Relaxed structures: Fm-3m LiF(100) on I-42m Cu2WS4(001)

4 cells of LiF(100) on 1 of Cu2WS4(001), with [01-1] along [100]; the film is strained by −3.8% and −3.8% in the plane and +3.0% along its normal. The learned potential PET-MAD placed the film on the substrate, for up to three pairs of terminations. DFT then relaxed up to 6 Å on each side of the interface, with the rest of the substrate held and the rest of the film rigid, and the same atoms of each slab alone.

The interface (8 Cu, 36 F, 36 Li, 16 S and 4 W atoms), relaxed in r2SCAN+rVV10:
100
Lattice="5.3975 0 0 0 5.3975 0 0 0 50.4" pbc="T T F"
S 1.407 1.408 6.669
S 3.988 3.987 6.669
Cu 2.697 0 7.968
Cu 0 2.694 7.972
W 2.698 2.698 7.956
S 3.982 1.41 9.255
S 1.409 3.984 9.255
S 1.288 1.288 11.787
S 4.109 4.109 11.787
W 0 0 13.076
Cu 2.699 0 13.076
Cu 0 2.699 13.076
S 4.109 1.288 14.364
S 1.288 4.109 14.364
S 1.411 1.411 16.839
S 3.987 3.987 16.839
Cu 2.699 0 18.128
Cu 0 2.699 18.128
W 2.699 2.699 18.128
S 3.987 1.411 19.417
S 1.411 3.987 19.417
S 1.291 1.288 21.913
S 4.113 4.111 21.913
W 0.003 0.001 23.206
Cu 2.702 0.001 23.201
Cu 0.003 2.7 23.201
S 4.107 1.295 24.485
S 1.296 4.105 24.485
F 2.712 0.008 27.326
F 0.014 2.706 27.325
F 2.713 2.707 27.324
F 0.014 0.008 27.36
Li 1.363 1.357 27.397
Li 4.064 1.355 27.384
Li 1.36 4.058 27.385
Li 4.063 4.056 27.397
Li 0.013 0.008 29.381
Li 2.712 0.008 29.386
F 1.364 1.359 29.392
F 4.06 1.359 29.393
Li 0.014 2.706 29.39
Li 2.712 2.707 29.38
F 1.364 4.055 29.393
F 4.06 4.055 29.392
F 0.013 0.009 31.432
F 2.712 0.009 31.432
Li 1.363 1.358 31.437
Li 4.061 1.358 31.434
F 0.013 2.707 31.432
F 2.712 2.707 31.434
Li 1.363 4.057 31.434
Li 4.06 4.057 31.437
Li 0.013 0.009 33.477
Li 2.712 0.009 33.477
F 1.362 1.358 33.477
F 4.061 1.358 33.477
Li 0.013 2.708 33.477
Li 2.712 2.708 33.477
F 1.362 4.057 33.477
F 4.061 4.057 33.477
F 0.013 0.009 35.519
F 2.712 0.009 35.519
Li 1.362 1.358 35.519
Li 4.061 1.358 35.519
F 0.013 2.708 35.519
F 2.712 2.708 35.519
Li 1.362 4.057 35.519
Li 4.061 4.057 35.519
Li 0.013 0.009 37.562
Li 2.712 0.009 37.562
F 1.362 1.358 37.562
F 4.061 1.358 37.562
Li 0.013 2.708 37.562
Li 2.712 2.708 37.562
F 1.362 4.057 37.562
F 4.061 4.057 37.562
F 0.013 0.009 39.604
F 2.712 0.009 39.604
Li 1.362 1.358 39.604
Li 4.061 1.358 39.604
F 0.013 2.708 39.604
F 2.712 2.708 39.604
Li 1.362 4.057 39.604
Li 4.061 4.057 39.604
Li 0.015 0.009 41.659
Li 2.714 0.009 41.659
F 1.365 1.358 41.656
F 4.064 1.358 41.656
Li 0.015 2.707 41.659
Li 2.714 2.707 41.659
F 1.365 4.057 41.656
F 4.064 4.057 41.656
F 0.017 0.009 43.733
F 2.716 0.009 43.733
Li 1.365 1.355 43.651
Li 4.064 1.355 43.651
F 0.017 2.707 43.733
F 2.716 2.707 43.733
Li 1.365 4.054 43.651
Li 4.064 4.054 43.651

The strained slab of Fm-3m LiF(100) alone (36 F and 36 Li atoms), relaxed in r2SCAN+rVV10:
72
Lattice="5.3975 0 0 0 5.3975 0 0 0 30.24" pbc="T T F"
F 0.011 0.009 6.925
F 2.71 0.009 6.924
F 0.011 2.708 6.925
F 2.71 2.708 6.925
Li 1.36 1.358 6.982
Li 4.059 1.357 6.985
Li 1.361 4.057 6.984
Li 4.059 4.057 6.982
Li 0.011 0.009 8.975
Li 2.709 0.01 8.98
F 1.36 1.359 8.989
F 4.059 1.359 8.988
Li 0.01 2.708 8.977
Li 2.709 2.708 8.977
F 1.36 4.058 8.989
F 4.059 4.058 8.989
F 0.01 0.011 11.035
F 2.708 0.01 11.034
Li 1.358 1.359 11.032
Li 4.058 1.359 11.038
F 0.01 2.709 11.034
F 2.708 2.709 11.034
Li 1.358 4.058 11.035
Li 4.057 4.058 11.031
Li 0.009 0.011 13.077
Li 2.708 0.011 13.077
F 1.359 1.36 13.077
F 4.057 1.36 13.077
Li 0.009 2.71 13.077
Li 2.708 2.71 13.077
F 1.359 4.059 13.077
F 4.057 4.059 13.077
F 0.009 0.011 15.12
F 2.708 0.011 15.12
Li 1.359 1.36 15.12
Li 4.057 1.36 15.12
F 0.009 2.71 15.12
F 2.708 2.71 15.12
Li 1.359 4.059 15.12
Li 4.057 4.059 15.12
Li 0.009 0.011 17.162
Li 2.708 0.011 17.162
F 1.359 1.36 17.162
F 4.057 1.36 17.162
Li 0.009 2.71 17.162
Li 2.708 2.71 17.162
F 1.359 4.059 17.162
F 4.057 4.059 17.162
F 0.009 0.011 19.204
F 2.708 0.011 19.204
Li 1.359 1.36 19.204
Li 4.057 1.36 19.204
F 0.009 2.71 19.204
F 2.708 2.71 19.204
Li 1.359 4.059 19.204
Li 4.057 4.059 19.204
Li 0.012 0.011 21.259
Li 2.711 0.011 21.259
F 1.361 1.36 21.256
F 4.06 1.36 21.256
Li 0.012 2.71 21.259
Li 2.711 2.71 21.259
F 1.361 4.059 21.256
F 4.06 4.059 21.256
F 0.013 0.011 23.334
F 2.712 0.011 23.334
Li 1.361 1.358 23.251
Li 4.06 1.358 23.251
F 0.013 2.71 23.334
F 2.712 2.71 23.334
Li 1.361 4.057 23.251
Li 4.06 4.057 23.251
